Relaxed structures from a DFT study of Ti(CH3)Cl2 adsorbed on Si-terminated C49-TiSi2(021) (axes a < c < b)

They can include metastable forms and reference structures, such as a clean host or a free molecule. Learned potentials proposed many of the starting structures, and made any amorphous part.

A slab (CCl2H3Si60Ti31), relaxed in rev-vdW-DF2 with the first 50 atoms held:
97
Lattice="11.7086 0 0 -1.6479 11.592 0 0 0 25" pbc="T T F"
Si 1.822 2.099 6
Si 10.859 4.418 6
Si 8.188 6.736 6
Si 5.517 9.055 6
Si 2.845 11.373 6
Si 8.806 2.053 6.371
Si 6.135 4.371 6.371
Si 3.464 6.689 6.371
Si 0.793 9.008 6.371
Si 9.83 11.326 6.371
Ti 7.108 0.096 7.026
Ti 4.437 2.414 7.026
Ti 1.766 4.732 7.026
Ti -0.906 7.051 7.026
Ti 8.132 9.369 7.026
Ti 11.299 2.226 7.299
Ti 8.627 4.544 7.299
Ti 5.956 6.863 7.299
Ti 3.285 9.181 7.299
Ti 0.614 11.499 7.299
Si 9.6 0.269 7.954
Si 6.929 2.587 7.954
Si 4.258 4.906 7.954
Si 1.586 7.224 7.954
Si -1.085 9.543 7.954
Si 4.876 0.222 8.325
Si 2.205 2.541 8.325
Si -0.466 4.859 8.325
Si 8.571 7.177 8.325
Si 5.9 9.496 8.325
Si 0.732 0.844 9.162
Si 9.77 3.162 9.162
Si 7.098 5.481 9.162
Si 4.427 7.799 9.162
Si 1.756 10.117 9.162
Si 7.717 0.797 9.533
Si 5.045 3.115 9.533
Si 2.374 5.434 9.533
Si -0.297 7.752 9.533
Si 8.74 10.07 9.533
Ti 3.347 1.158 10.188
Ti 0.676 3.477 10.188
Ti 9.713 5.795 10.188
Ti 7.042 8.114 10.188
Ti 4.371 10.432 10.188
Ti 10.209 0.97 10.46
Ti 7.538 3.289 10.46
Ti 4.866 5.607 10.46
Ti 2.195 7.926 10.46
Ti -0.476 10.244 10.46
Si 5.842 1.337 11.128
Si 3.169 3.662 11.143
Si 9.541 8.289 11.127
Si 6.865 10.605 11.131
Si 0.508 5.968 11.192
Si 1.144 1.33 11.504
Si 10.159 3.606 11.48
Si 7.504 5.947 11.483
Si 4.831 8.273 11.509
Si 2.167 10.591 11.518
Si 8.7 1.923 12.305
Si 6.034 4.257 12.311
Si 3.367 6.577 12.325
Si 0.698 8.884 12.323
Si 9.738 11.232 12.313
Si 3.931 1.829 12.8
Si 7.626 8.787 12.819
Si 4.948 11.095 12.793
Si 1.275 4.145 12.916
Si 10.3 6.483 12.866
Ti 11.243 2.168 13.322
Ti 8.55 4.482 13.275
Ti 5.947 6.808 13.313
Ti 0.554 11.469 13.322
Ti 3.224 9.129 13.367
Ti 6.465 2.042 13.602
Ti 3.814 4.379 13.615
Ti 10.143 9.054 13.554
Ti 7.491 11.312 13.595
Ti 1.197 6.676 13.679
Si 4.808 0.136 14.355
Si 2.166 2.413 14.385
Si 10.986 4.641 14.361
Si 8.443 7.049 14.399
Si 5.811 9.411 14.354
Si 8.893 2.135 14.608
Si 6.242 4.463 14.624
Si 3.674 6.826 14.621
Si 9.908 11.445 14.633
Si 0.826 9.165 14.653
Ti -0.915 7.203 15.614
C 10.601 4.653 16.282
Cl 1.243 6.411 16.273
H 9.702 4.028 16.369
H -0.257 4.178 16.793
H 10.371 5.557 16.895
Cl 10.2 8.332 17.445

A slab (CCl2H3Si60Ti31), relaxed in rev-vdW-DF2 with the first 50 atoms held:
97
Lattice="11.7086 0 0 -1.6479 11.592 0 0 0 25" pbc="T T F"
Si 1.822 2.099 6
Si 10.859 4.418 6
Si 8.188 6.736 6
Si 5.517 9.055 6
Si 2.845 11.373 6
Si 8.806 2.053 6.371
Si 6.135 4.371 6.371
Si 3.464 6.689 6.371
Si 0.793 9.008 6.371
Si 9.83 11.326 6.371
Ti 7.108 0.096 7.026
Ti 4.437 2.414 7.026
Ti 1.766 4.732 7.026
Ti -0.906 7.051 7.026
Ti 8.132 9.369 7.026
Ti 11.299 2.226 7.299
Ti 8.627 4.544 7.299
Ti 5.956 6.863 7.299
Ti 3.285 9.181 7.299
Ti 0.614 11.499 7.299
Si 9.6 0.269 7.954
Si 6.929 2.587 7.954
Si 4.258 4.906 7.954
Si 1.586 7.224 7.954
Si -1.085 9.543 7.954
Si 4.876 0.222 8.325
Si 2.205 2.541 8.325
Si -0.466 4.859 8.325
Si 8.571 7.177 8.325
Si 5.9 9.496 8.325
Si 0.732 0.844 9.162
Si 9.77 3.162 9.162
Si 7.098 5.481 9.162
Si 4.427 7.799 9.162
Si 1.756 10.117 9.162
Si 7.717 0.797 9.533
Si 5.045 3.115 9.533
Si 2.374 5.434 9.533
Si -0.297 7.752 9.533
Si 8.74 10.07 9.533
Ti 3.347 1.158 10.188
Ti 0.676 3.477 10.188
Ti 9.713 5.795 10.188
Ti 7.042 8.114 10.188
Ti 4.371 10.432 10.188
Ti 10.209 0.97 10.46
Ti 7.538 3.289 10.46
Ti 4.866 5.607 10.46
Ti 2.195 7.926 10.46
Ti -0.476 10.244 10.46
Si 5.843 1.333 11.131
Si 3.171 3.653 11.13
Si 0.516 5.968 11.123
Si 9.542 8.296 11.133
Si 6.859 10.623 11.123
Si 1.147 1.322 11.516
Si 10.182 3.63 11.507
Si 7.481 5.92 11.502
Si 4.831 8.274 11.505
Si 2.172 10.596 11.515
Si 8.707 1.936 12.317
Si 3.363 6.575 12.317
Si 0.7 8.899 12.326
Si 9.735 11.217 12.326
Si 6.046 4.269 12.395
Si 3.924 1.823 12.79
Si 1.25 4.131 12.809
Si 10.349 6.442 12.777
Si 7.595 8.832 12.771
Si 4.939 11.09 12.815
Ti 11.238 2.171 13.339
Ti 8.607 4.474 13.341
Ti 5.891 6.835 13.339
Ti 3.239 9.113 13.336
Ti 0.565 11.441 13.337
Ti 6.448 2.041 13.589
Ti 3.782 4.354 13.587
Ti 1.126 6.674 13.611
Ti 10.157 9.011 13.602
Ti 7.474 11.327 13.61
Si 8.427 7.002 14.147
Si 4.787 0.132 14.357
Si 2.131 2.439 14.356
Si -0.535 4.736 14.358
Si 5.801 9.4 14.36
Si 8.852 2.149 14.637
Si 3.553 6.752 14.638
Si 0.893 9.095 14.638
Si 9.909 11.445 14.639
Si 6.18 4.433 14.777
H 9.472 8.896 15.636
C 9.183 7.809 15.79
Ti 7.482 5.973 16.231
H 10.068 7.272 16.159
H 8.478 7.993 16.635
Cl 8.803 4.613 17.387
Cl 5.928 7.022 17.43

A slab (CCl2H3Si60Ti31), relaxed in rev-vdW-DF2 with the first 50 atoms held:
97
Lattice="11.7086 0 0 -1.6479 11.592 0 0 0 25" pbc="T T F"
Si 1.822 2.099 6
Si 10.859 4.418 6
Si 8.188 6.736 6
Si 5.517 9.055 6
Si 2.845 11.373 6
Si 8.806 2.053 6.371
Si 6.135 4.371 6.371
Si 3.464 6.689 6.371
Si 0.793 9.008 6.371
Si 9.83 11.326 6.371
Ti 7.108 0.096 7.026
Ti 4.437 2.414 7.026
Ti 1.766 4.732 7.026
Ti -0.906 7.051 7.026
Ti 8.132 9.369 7.026
Ti 11.299 2.226 7.299
Ti 8.627 4.544 7.299
Ti 5.956 6.863 7.299
Ti 3.285 9.181 7.299
Ti 0.614 11.499 7.299
Si 9.6 0.269 7.954
Si 6.929 2.587 7.954
Si 4.258 4.906 7.954
Si 1.586 7.224 7.954
Si -1.085 9.543 7.954
Si 4.876 0.222 8.325
Si 2.205 2.541 8.325
Si -0.466 4.859 8.325
Si 8.571 7.177 8.325
Si 5.9 9.496 8.325
Si 0.732 0.844 9.162
Si 9.77 3.162 9.162
Si 7.098 5.481 9.162
Si 4.427 7.799 9.162
Si 1.756 10.117 9.162
Si 7.717 0.797 9.533
Si 5.045 3.115 9.533
Si 2.374 5.434 9.533
Si -0.297 7.752 9.533
Si 8.74 10.07 9.533
Ti 3.347 1.158 10.188
Ti 0.676 3.477 10.188
Ti 9.713 5.795 10.188
Ti 7.042 8.114 10.188
Ti 4.371 10.432 10.188
Ti 10.209 0.97 10.46
Ti 7.538 3.289 10.46
Ti 4.866 5.607 10.46
Ti 2.195 7.926 10.46
Ti -0.476 10.244 10.46
Si 5.844 1.337 11.125
Si 3.173 3.656 11.126
Si 0.504 5.97 11.131
Si 9.537 8.291 11.145
Si 6.863 10.613 11.131
Si 1.15 1.329 11.516
Si 10.176 3.642 11.519
Si 7.501 5.944 11.53
Si 4.845 8.269 11.519
Si 2.177 10.599 11.516
Si 8.711 1.945 12.33
Si 6.05 4.272 12.348
Si 3.371 6.579 12.329
Si 0.708 8.903 12.322
Si 9.738 11.228 12.322
Si 3.931 1.831 12.791
Si 1.262 4.136 12.802
Si 10.31 6.445 12.801
Si 7.601 8.796 12.801
Si 4.94 11.104 12.801
Ti 11.243 2.179 13.344
Ti 3.246 9.119 13.343
Ti 0.57 11.449 13.33
Ti 8.57 4.478 13.377
Ti 5.899 6.797 13.376
Ti 6.447 2.064 13.579
Ti 3.81 4.355 13.583
Ti 1.12 6.676 13.617
Ti 10.172 9.022 13.593
Ti 7.475 11.322 13.617
Si -0.527 4.737 14.344
Si 8.502 7.098 14.291
Si 5.787 9.418 14.344
Si 4.793 0.148 14.355
Si 2.144 2.447 14.355
Si 3.55 6.758 14.65
Si 0.878 9.1 14.638
Si 9.909 11.424 14.638
Si 8.862 2.148 14.65
Si 6.178 4.414 14.819
Ti 7.538 5.976 16.278
C 6.042 4.255 16.88
H 6.236 3.176 16.954
H 4.972 4.454 17.03
Cl 9.341 5.192 17.321
Cl 6.459 7.618 17.318
H 6.566 4.702 17.753

A slab (CCl2H3Si60Ti31), relaxed in rev-vdW-DF2 with the first 50 atoms held:
97
Lattice="11.7086 0 0 -1.6479 11.592 0 0 0 25" pbc="T T F"
Si 1.822 2.099 6
Si 10.859 4.418 6
Si 8.188 6.736 6
Si 5.517 9.055 6
Si 2.845 11.373 6
Si 8.806 2.053 6.371
Si 6.135 4.371 6.371
Si 3.464 6.689 6.371
Si 0.793 9.008 6.371
Si 9.83 11.326 6.371
Ti 7.108 0.096 7.026
Ti 4.437 2.414 7.026
Ti 1.766 4.732 7.026
Ti -0.906 7.051 7.026
Ti 8.132 9.369 7.026
Ti 11.299 2.226 7.299
Ti 8.627 4.544 7.299
Ti 5.956 6.863 7.299
Ti 3.285 9.181 7.299
Ti 0.614 11.499 7.299
Si 9.6 0.269 7.954
Si 6.929 2.587 7.954
Si 4.258 4.906 7.954
Si 1.586 7.224 7.954
Si -1.085 9.543 7.954
Si 4.876 0.222 8.325
Si 2.205 2.541 8.325
Si -0.466 4.859 8.325
Si 8.571 7.177 8.325
Si 5.9 9.496 8.325
Si 0.732 0.844 9.162
Si 9.77 3.162 9.162
Si 7.098 5.481 9.162
Si 4.427 7.799 9.162
Si 1.756 10.117 9.162
Si 7.717 0.797 9.533
Si 5.045 3.115 9.533
Si 2.374 5.434 9.533
Si -0.297 7.752 9.533
Si 8.74 10.07 9.533
Ti 3.347 1.158 10.188
Ti 0.676 3.477 10.188
Ti 9.713 5.795 10.188
Ti 7.042 8.114 10.188
Ti 4.371 10.432 10.188
Ti 10.209 0.97 10.46
Ti 7.538 3.289 10.46
Ti 4.866 5.607 10.46
Ti 2.195 7.926 10.46
Ti -0.476 10.244 10.46
Si 5.849 1.338 11.141
Si 3.153 3.68 11.108
Si 0.495 5.971 11.138
Si 9.565 8.274 11.106
Si 6.864 10.609 11.123
Si 1.131 1.324 11.509
Si 10.176 3.632 11.522
Si 7.518 5.938 11.504
Si 4.809 8.278 11.531
Si 2.151 10.539 11.511
Si 8.695 1.931 12.321
Si 6.038 4.245 12.324
Si 3.355 6.584 12.322
Si 0.691 8.877 12.329
Si 9.731 11.213 12.316
Si 3.887 1.898 12.735
Si 7.695 8.758 12.685
Si 1.226 4.139 12.801
Si 10.281 6.444 12.802
Si 4.989 11.106 12.798
Ti 5.915 6.775 13.306
Ti 0.531 11.439 13.322
Ti 11.226 2.154 13.359
Ti 8.567 4.463 13.359
Ti 6.428 2.064 13.613
Ti 3.777 4.37 13.583
Ti 1.11 6.679 13.609
Ti 10.139 8.994 13.592
Ti 3.27 9.161 13.553
Ti 7.514 11.288 13.563
Si 4.579 0.161 14.21
Si 2.079 2.451 14.342
Si 8.457 7.078 14.345
Si 6.027 9.107 14.33
Si -0.563 4.768 14.375
Si 8.86 2.083 14.649
Si 6.206 4.508 14.639
Si 3.558 6.742 14.645
Si 9.907 11.399 14.64
Si 0.814 9.098 14.652
Ti 5.187 11.067 15.437
H 5.756 2.141 15.648
C 5.144 1.2 15.775
H 4.161 1.597 16.09
Cl 3.592 9.443 16.234
H 5.535 0.7 16.688
Cl 6.392 11.415 17.312

A slab (CCl2H3Si60Ti31), relaxed in rev-vdW-DF2 with the first 50 atoms held:
97
Lattice="11.7086 0 0 -1.6479 11.592 0 0 0 25" pbc="T T F"
Si 1.822 2.099 6
Si 10.859 4.418 6
Si 8.188 6.736 6
Si 5.517 9.055 6
Si 2.845 11.373 6
Si 8.806 2.053 6.371
Si 6.135 4.371 6.371
Si 3.464 6.689 6.371
Si 0.793 9.008 6.371
Si 9.83 11.326 6.371
Ti 7.108 0.096 7.026
Ti 4.437 2.414 7.026
Ti 1.766 4.732 7.026
Ti -0.906 7.051 7.026
Ti 8.132 9.369 7.026
Ti 11.299 2.226 7.299
Ti 8.627 4.544 7.299
Ti 5.956 6.863 7.299
Ti 3.285 9.181 7.299
Ti 0.614 11.499 7.299
Si 9.6 0.269 7.954
Si 6.929 2.587 7.954
Si 4.258 4.906 7.954
Si 1.586 7.224 7.954
Si -1.085 9.543 7.954
Si 4.876 0.222 8.325
Si 2.205 2.541 8.325
Si -0.466 4.859 8.325
Si 8.571 7.177 8.325
Si 5.9 9.496 8.325
Si 0.732 0.844 9.162
Si 9.77 3.162 9.162
Si 7.098 5.481 9.162
Si 4.427 7.799 9.162
Si 1.756 10.117 9.162
Si 7.717 0.797 9.533
Si 5.045 3.115 9.533
Si 2.374 5.434 9.533
Si -0.297 7.752 9.533
Si 8.74 10.07 9.533
Ti 3.347 1.158 10.188
Ti 0.676 3.477 10.188
Ti 9.713 5.795 10.188
Ti 7.042 8.114 10.188
Ti 4.371 10.432 10.188
Ti 10.209 0.97 10.46
Ti 7.538 3.289 10.46
Ti 4.866 5.607 10.46
Ti 2.195 7.926 10.46
Ti -0.476 10.244 10.46
Si 5.843 1.336 11.131
Si 3.167 3.662 11.139
Si 6.874 10.589 11.145
Si 0.495 5.973 11.211
Si 9.537 8.296 11.187
Si 1.143 1.3 11.483
Si 10.164 3.603 11.476
Si 7.496 5.94 11.492
Si 4.815 8.273 11.485
Si 2.157 10.577 11.497
Si 8.693 1.914 12.295
Si 6.027 4.253 12.32
Si 3.319 6.577 12.325
Si 0.682 8.877 12.325
Si 9.736 11.173 12.318
Si 3.939 1.835 12.799
Si 10.289 6.507 12.807
Si 4.955 11.109 12.795
Si 1.288 4.142 12.857
Si 7.623 8.758 12.859
Ti 11.259 2.131 13.272
Ti 8.574 4.449 13.284
Ti 5.861 6.818 13.267
Ti 3.255 9.127 13.323
Ti 0.563 11.471 13.305
Ti 6.468 2.071 13.612
Ti 3.808 4.382 13.617
Ti 7.494 11.315 13.604
Ti 10.181 9.024 13.73
Ti 1.108 6.701 13.773
Si 4.819 0.15 14.36
Si 2.156 2.423 14.373
Si 11.002 4.407 14.364
Si 5.794 9.419 14.362
Si 8.094 6.773 14.473
Si 8.912 2.133 14.594
Si 6.266 4.551 14.633
Si 3.613 6.8 14.62
Si 0.988 9.255 14.609
Si 9.918 11.506 14.614
Ti 10.417 6.617 15.382
Cl 0.942 6.722 16.35
Cl 9.956 8.74 16.306
C 10.738 4.449 16.359
H 10.115 3.549 16.453
H -0.01 4.311 16.872
H 10.165 5.217 16.944

A slab (CCl2H3Si60Ti31), relaxed in rev-vdW-DF2 with the first 50 atoms held:
97
Lattice="11.7086 0 0 -1.6479 11.592 0 0 0 25" pbc="T T F"
Si 1.822 2.099 6
Si 10.859 4.418 6
Si 8.188 6.736 6
Si 5.517 9.055 6
Si 2.845 11.373 6
Si 8.806 2.053 6.371
Si 6.135 4.371 6.371
Si 3.464 6.689 6.371
Si 0.793 9.008 6.371
Si 9.83 11.326 6.371
Ti 7.108 0.096 7.026
Ti 4.437 2.414 7.026
Ti 1.766 4.732 7.026
Ti -0.906 7.051 7.026
Ti 8.132 9.369 7.026
Ti 11.299 2.226 7.299
Ti 8.627 4.544 7.299
Ti 5.956 6.863 7.299
Ti 3.285 9.181 7.299
Ti 0.614 11.499 7.299
Si 9.6 0.269 7.954
Si 6.929 2.587 7.954
Si 4.258 4.906 7.954
Si 1.586 7.224 7.954
Si -1.085 9.543 7.954
Si 4.876 0.222 8.325
Si 2.205 2.541 8.325
Si -0.466 4.859 8.325
Si 8.571 7.177 8.325
Si 5.9 9.496 8.325
Si 0.732 0.844 9.162
Si 9.77 3.162 9.162
Si 7.098 5.481 9.162
Si 4.427 7.799 9.162
Si 1.756 10.117 9.162
Si 7.717 0.797 9.533
Si 5.045 3.115 9.533
Si 2.374 5.434 9.533
Si -0.297 7.752 9.533
Si 8.74 10.07 9.533
Ti 3.347 1.158 10.188
Ti 0.676 3.477 10.188
Ti 9.713 5.795 10.188
Ti 7.042 8.114 10.188
Ti 4.371 10.432 10.188
Ti 10.209 0.97 10.46
Ti 7.538 3.289 10.46
Ti 4.866 5.607 10.46
Ti 2.195 7.926 10.46
Ti -0.476 10.244 10.46
Si 5.842 1.347 11.12
Si 3.18 3.656 11.137
Si 0.492 5.981 11.135
Si 6.883 10.595 11.15
Si 9.528 8.294 11.168
Si 1.123 1.29 11.487
Si 10.183 3.609 11.473
Si 7.493 5.922 11.497
Si 4.819 8.264 11.507
Si 2.146 10.586 11.478
Si 8.719 1.878 12.308
Si 6.043 4.236 12.325
Si 3.34 6.577 12.322
Si 0.645 8.897 12.306
Si 9.801 11.301 12.555
Si 7.604 8.789 12.745
Si 4.935 11.136 12.713
Si 3.964 1.846 12.79
Si 1.287 4.178 12.766
Si 10.284 6.466 12.807
Ti 11.262 2.273 13.329
Ti 8.617 4.383 13.271
Ti 3.151 9.148 13.285
Ti 0.674 11.468 13.334
Ti 5.905 6.807 13.366
Ti 6.499 2.043 13.609
Ti 3.835 4.413 13.604
Ti 1.11 6.717 13.613
Ti 10.093 8.995 13.617
Ti 7.452 11.248 13.634
Si 4.838 0.112 14.325
Si -0.508 4.753 14.3
Si 5.469 9.398 14.278
Si 2.236 2.573 14.415
Si 8.408 6.631 14.425
Si 8.951 2.062 14.619
Si 6.3 4.476 14.636
Si 3.538 6.844 14.636
Si 0.78 9.148 14.616
Si 0.777 0.889 15.1
Ti 7.359 8.591 15.451
Cl 8.958 10.293 15.547
H 10.124 6.532 16.209
C 9.036 6.7 16.27
H 8.559 5.896 16.851
H 8.912 7.635 16.854
Cl 6.275 8.207 17.388
